Relaxed structures from a DFT study of these cases:
- the reaction Co* + Htfac(g) → Co(tfac)* + 0.5 H2(g) (tfac = trifluoroacetylacetonate) at the added Co atom (originally bonded to 3 Co) on Co(0001) with an adatom
- the reaction Co(tfac)* → Co(tfac)(g) (tfac = trifluoroacetylacetonate) at the added Co atom (originally bonded to 3 Co) on Co(0001) with an adatom
- the reaction Co* + Htfac(g) → Co(tfac)(g) + 0.5 H2(g) (tfac = trifluoroacetylacetonate) at the added Co atom (originally bonded to 3 Co) on Co(0001) with an adatom
- the etch reaction Co(s) + Htfac(g) → Co(tfac)(g) + 0.5 H2(g) (tfac = trifluoroacetylacetonate) of bulk Co (P63/mmc)
- the added Co atom (originally bonded to 3 Co) carrying 1 tfac (tfac = trifluoroacetylacetonate) on Co(0001) with an adatom

They can include metastable forms and reference structures, such as a clean host or a free molecule. Learned potentials proposed many of the starting structures, and made any amorphous part.

A slab (C5Co76F3H4O2, net moment 133.1 μB), relaxed in r2SCAN+rVV10 with the first 25 atoms held:
90
Lattice="12.3167 0 0 6.1583 10.6666 0 0 0 25" pbc="T T F"
Co 0 0 6
Co 2.463 0 6
Co 4.927 0 6
Co 7.39 0 6
Co 9.853 0 6
Co 1.232 2.133 6
Co 3.695 2.133 6
Co 6.158 2.133 6
Co 8.622 2.133 6
Co 11.085 2.133 6
Co 2.463 4.267 6
Co 4.927 4.267 6
Co 7.39 4.267 6
Co 9.853 4.267 6
Co 12.317 4.267 6
Co 3.695 6.4 6
Co 6.158 6.4 6
Co 8.622 6.4 6
Co 11.085 6.4 6
Co 13.548 6.4 6
Co 4.927 8.533 6
Co 7.39 8.533 6
Co 9.853 8.533 6
Co 12.317 8.533 6
Co 14.78 8.533 6
Co 2.489 1.455 7.947
Co 3.724 3.568 7.942
Co 8.613 3.575 7.934
Co 11.108 3.555 7.907
Co 13.581 3.566 7.899
Co 4.949 5.71 7.948
Co 7.386 5.683 7.94
Co 9.862 5.69 7.903
Co 14.766 5.722 7.944
Co 16.026 7.837 7.918
Co 8.641 7.864 7.908
Co 7.396 9.98 7.945
Co 12.331 9.964 7.931
Co 14.792 9.975 7.928
Co 17.24 9.97 7.939
Co 12.329 1.447 7.967
Co 4.962 1.457 7.951
Co 7.387 1.455 7.953
Co 9.863 1.464 7.963
Co 6.171 3.571 7.988
Co 12.328 5.683 7.996
Co 6.172 7.81 7.954
Co 11.079 7.808 7.988
Co 13.546 7.832 7.971
Co 9.859 9.959 7.962
Co 8.584 6.497 9.796
Co 2.471 0.007 9.909
Co 4.932 0.031 9.876
Co 7.395 0.015 9.885
Co 1.235 2.088 9.916
Co 3.714 2.128 9.916
Co 9.873 4.148 9.903
Co 12.314 4.119 9.872
Co 4.928 4.273 9.943
Co 14.771 4.257 9.887
Co 3.682 6.37 9.893
Co 4.909 8.485 9.901
Co 7.344 8.543 9.904
Co 14.746 8.501 9.881
Co 18.43 10.646 9.9
Co 15.972 10.653 9.905
Co 6.157 2.143 9.992
Co 8.589 2.119 9.994
Co 11.057 2.055 9.964
Co 7.401 4.256 10.046
Co 11.054 6.238 10.03
Co 6.169 6.37 10.021
Co 12.239 8.598 10.036
Co 13.48 6.364 10.069
Co 9.84 8.528 10.138
Co 9.012 5.348 11.623
O 12.259 6.576 11.635
C 11.1 8.67 11.929
C 12.312 7.875 11.971
C 9.746 8.108 12.144
H 11.22 9.676 12.327
O 9.547 6.86 12.544
H 14.367 7.828 12.591
F 8.925 10.341 12.576
F 7.523 8.689 12.757
C 13.419 8.276 12.9
C 8.811 9.035 12.923
H 13.531 9.359 12.945
H 13.181 7.907 13.905
F 9.072 8.97 14.239

A slab (C5Co76F3H4O2, net moment 133.3 μB), relaxed in r2SCAN+rVV10 with the first 25 atoms held:
90
Lattice="12.3167 0 0 6.1583 10.6666 0 0 0 25" pbc="T T F"
Co 0 0 6
Co 2.463 0 6
Co 4.927 0 6
Co 7.39 0 6
Co 9.853 0 6
Co 1.232 2.133 6
Co 3.695 2.133 6
Co 6.158 2.133 6
Co 8.622 2.133 6
Co 11.085 2.133 6
Co 2.463 4.267 6
Co 4.927 4.267 6
Co 7.39 4.267 6
Co 9.853 4.267 6
Co 12.317 4.267 6
Co 3.695 6.4 6
Co 6.158 6.4 6
Co 8.622 6.4 6
Co 11.085 6.4 6
Co 13.548 6.4 6
Co 4.927 8.533 6
Co 7.39 8.533 6
Co 9.853 8.533 6
Co 12.317 8.533 6
Co 14.78 8.533 6
Co 2.431 1.414 7.942
Co 4.928 1.442 7.947
Co 12.282 1.398 7.922
Co 3.702 3.544 7.947
Co 8.61 3.55 7.895
Co 4.942 5.684 7.944
Co 9.828 5.679 7.899
Co 6.169 7.808 7.923
Co 13.539 7.804 7.914
Co 11.1 7.891 7.923
Co 7.353 9.95 7.941
Co 14.738 9.931 7.946
Co 17.193 9.942 7.942
Co 12.305 9.978 7.936
Co 7.367 1.442 7.957
Co 9.849 1.416 7.953
Co 6.161 3.538 7.952
Co 11.107 3.547 7.971
Co 13.525 3.553 7.974
Co 7.412 5.713 7.966
Co 12.35 5.667 7.953
Co 14.783 5.677 7.952
Co 8.653 7.821 7.974
Co 15.999 7.781 7.964
Co 9.84 9.96 7.96
Co 11.073 6.44 9.682
Co 7.393 0.04 9.91
Co 9.866 0.035 9.93
Co 12.336 0.046 9.904
Co 3.682 2.095 9.9
Co 8.621 2.112 9.94
Co 13.518 2.185 9.896
Co 4.941 4.248 9.903
Co 9.763 4.205 9.893
Co 2.472 4.275 9.902
Co 7.355 4.253 9.95
Co 3.73 6.405 9.91
Co 6.173 6.39 9.935
Co 7.422 8.493 9.893
Co 4.973 8.557 9.887
Co 14.865 8.593 9.935
Co 8.637 10.63 9.903
Co 11.096 10.66 9.899
Co 6.139 2.123 9.99
Co 11.082 2.195 9.958
Co 8.609 6.318 10.037
Co 13.606 6.449 10.03
Co 12.404 8.572 10.037
Co 9.845 8.479 10.147
Co 12.253 4.313 10.29
Co 10.415 5.528 11.692
C 13.06 7.535 11.901
O 10.609 7.569 11.863
C 13.294 6.087 11.958
C 11.788 8.223 12.001
O 12.286 5.179 12.109
H 13.888 8.115 12.303
F 14.832 4.406 12.629
H 10.863 10.056 12.631
F 15.538 6.459 12.712
C 14.45 5.677 12.857
C 11.713 9.425 12.904
H 12.625 10.019 12.862
H 11.56 9.079 13.933
F 14.09 5.748 14.152

A slab (C5Co76F3H4O2, net moment 133.3 μB), relaxed in r2SCAN+rVV10 with the first 25 atoms held:
90
Lattice="12.3167 0 0 6.1583 10.6666 0 0 0 25" pbc="T T F"
Co 0 0 6
Co 2.463 0 6
Co 4.927 0 6
Co 7.39 0 6
Co 9.853 0 6
Co 1.232 2.133 6
Co 3.695 2.133 6
Co 6.158 2.133 6
Co 8.622 2.133 6
Co 11.085 2.133 6
Co 2.463 4.267 6
Co 4.927 4.267 6
Co 7.39 4.267 6
Co 9.853 4.267 6
Co 12.317 4.267 6
Co 3.695 6.4 6
Co 6.158 6.4 6
Co 8.622 6.4 6
Co 11.085 6.4 6
Co 13.548 6.4 6
Co 4.927 8.533 6
Co 7.39 8.533 6
Co 9.853 8.533 6
Co 12.317 8.533 6
Co 14.78 8.533 6
Co 7.397 1.423 7.926
Co 12.324 1.425 7.94
Co 2.501 1.45 7.945
Co 8.589 3.544 7.945
Co 11.106 3.553 7.898
Co 4.958 5.681 7.938
Co 7.396 5.658 7.939
Co 9.851 5.688 7.908
Co 14.786 5.697 7.921
Co 8.626 7.841 7.903
Co 16.036 7.828 7.945
Co 12.324 9.925 7.949
Co 14.788 9.95 7.924
Co 9.868 9.983 7.903
Co 17.265 9.957 7.947
Co 4.924 1.438 7.953
Co 9.842 1.404 7.959
Co 3.701 3.585 7.961
Co 6.18 3.565 7.977
Co 13.537 3.553 7.962
Co 12.295 5.674 8.004
Co 6.197 7.811 7.958
Co 11.084 7.826 7.993
Co 13.551 7.819 7.981
Co 7.426 9.968 7.975
Co 9.919 4.219 9.828
Co 2.454 0.044 9.934
Co 7.376 0.02 9.875
Co 9.835 0.018 9.906
Co 12.309 0.005 9.927
Co 1.25 2.125 9.905
Co 6.189 2.147 9.923
Co 11.088 2.11 9.89
Co 2.488 4.244 9.874
Co 3.708 6.371 9.882
Co 13.585 6.368 9.946
Co 8.554 6.491 9.913
Co 14.768 8.55 9.902
Co 17.236 8.531 9.904
Co 9.749 8.611 9.862
Co 11.09 10.664 9.896
Co 3.71 2.152 9.951
Co 8.64 2.172 10
Co 4.975 4.237 9.958
Co 6.136 6.394 9.957
Co 10.962 6.463 10.034
Co 7.321 8.569 9.961
Co 7.451 4.327 10.067
Co 12.342 4.255 10.081
Co 12.271 8.5 10.085
O 11.945 7.26 11.618
Co 9.263 5.237 11.656
C 13.043 6.484 11.862
C 12.851 5.045 12.121
H 13.778 4.526 12.353
F 14.325 8.417 12.464
C 11.72 4.444 12.745
C 14.012 7.149 12.827
O 10.595 5.029 12.949
F 15.167 6.469 12.933
H 11.014 2.443 12.976
H 12.791 2.58 13.017
C 11.856 3.059 13.303
F 13.482 7.23 14.06
H 11.8 3.129 14.393

A slab (C5Co76F3H4O2, net moment 133.7 μB), relaxed in r2SCAN+rVV10 with the first 25 atoms held:
90
Lattice="12.3167 0 0 6.1583 10.6666 0 0 0 25" pbc="T T F"
Co 0 0 6
Co 2.463 0 6
Co 4.927 0 6
Co 7.39 0 6
Co 9.853 0 6
Co 1.232 2.133 6
Co 3.695 2.133 6
Co 6.158 2.133 6
Co 8.622 2.133 6
Co 11.085 2.133 6
Co 2.463 4.267 6
Co 4.927 4.267 6
Co 7.39 4.267 6
Co 9.853 4.267 6
Co 12.317 4.267 6
Co 3.695 6.4 6
Co 6.158 6.4 6
Co 8.622 6.4 6
Co 11.085 6.4 6
Co 13.548 6.4 6
Co 4.927 8.533 6
Co 7.39 8.533 6
Co 9.853 8.533 6
Co 12.317 8.533 6
Co 14.78 8.533 6
Co 2.451 1.417 7.911
Co 7.4 1.429 7.946
Co 9.844 1.419 7.886
Co 6.147 3.553 7.935
Co 13.552 3.555 7.947
Co 4.91 5.671 7.944
Co 7.383 5.689 7.918
Co 12.312 5.699 7.898
Co 6.151 7.82 7.922
Co 8.595 7.822 7.945
Co 16.01 7.817 7.94
Co 9.86 9.946 7.939
Co 14.768 9.96 7.95
Co 4.911 1.413 7.96
Co 12.315 1.404 7.952
Co 3.663 3.561 7.971
Co 8.627 3.584 7.976
Co 11.049 3.583 7.971
Co 9.841 5.679 7.965
Co 14.769 5.661 7.967
Co 11.095 7.84 7.954
Co 13.534 7.831 7.961
Co 12.319 9.936 7.964
Co 7.36 9.96 7.97
Co 17.257 9.97 7.965
Co 11.05 2.075 9.843
Co 2.473 0.008 9.908
Co 6.168 2.144 9.916
Co 8.617 2.122 9.883
Co 3.717 2.159 9.921
Co 4.923 4.271 9.926
Co 7.414 4.267 9.899
Co 12.375 4.3 9.877
Co 3.699 6.393 9.9
Co 6.197 6.41 9.882
Co 8.662 6.384 9.905
Co 11.106 6.405 9.895
Co 13.577 6.417 9.935
Co 9.855 8.514 9.918
Co 14.78 8.541 9.907
Co 4.962 8.562 9.9
Co 7.401 8.574 9.936
Co 16.018 10.638 9.937
Co 11.109 10.658 9.923
Co 13.525 10.657 9.94
Co 1.291 2.124 9.971
Co 12.325 8.534 9.995
Co 12.336 0.055 10.093
Co 2.47 4.266 10.06
Co 9.866 4.262 10.212
Co 12.223 2.76 11.707
O 10.517 3.872 12.141
H 8.011 4.45 12.827
H 8.973 5.914 12.843
C 10.052 4.151 13.308
C 8.81 4.967 13.37
O 12.521 2.504 13.559
H 8.494 5.163 14.391
C 11.828 2.943 14.525
C 10.675 3.715 14.485
H 10.225 3.994 15.425
C 12.397 2.527 15.888
F 12.439 1.191 15.98
F 13.647 2.989 16.026
F 11.673 2.987 16.918

A molecule (C5CoF3H4O2, net moment 2 μB), relaxed in r2SCAN+rVV10:
15
C5CoF3H4O2
Co 2.306 1.322 0.123
O 2.188 -0.483 -0.186
C 0.956 -0.853 -0.195
C 0.816 -2.349 -0.462
F 1.368 -2.673 -1.644
F 1.454 -3.06 0.483
F -0.46 -2.767 -0.487
C -0.194 -0.088 0
C -0.31 1.298 0.249
C -1.668 1.908 0.419
O 0.676 2.123 0.351
H -1.126 -0.631 -0.054
H -1.792 2.724 -0.295
H -1.747 2.344 1.417
H -2.467 1.184 0.282

A molecule (C5CoF3H4O2), relaxed in r2SCAN+rVV10:
15
C5CoF3H4O2
Co 0.173 -0.911 -2.466
O -0.112 0.721 -1.993
C -0.163 0.996 -0.731
C -0.418 2.464 -0.467
F -0.453 2.746 0.845
F -1.591 2.855 -0.996
F 0.538 3.23 -1.021
C -0.013 0.093 0.312
C 0.218 -1.277 0.142
C 0.367 -2.203 1.305
O 0.317 -1.835 -1.023
H -0.082 0.474 1.32
H 0.279 -1.672 2.249
H 1.337 -2.701 1.263
H -0.397 -2.982 1.261
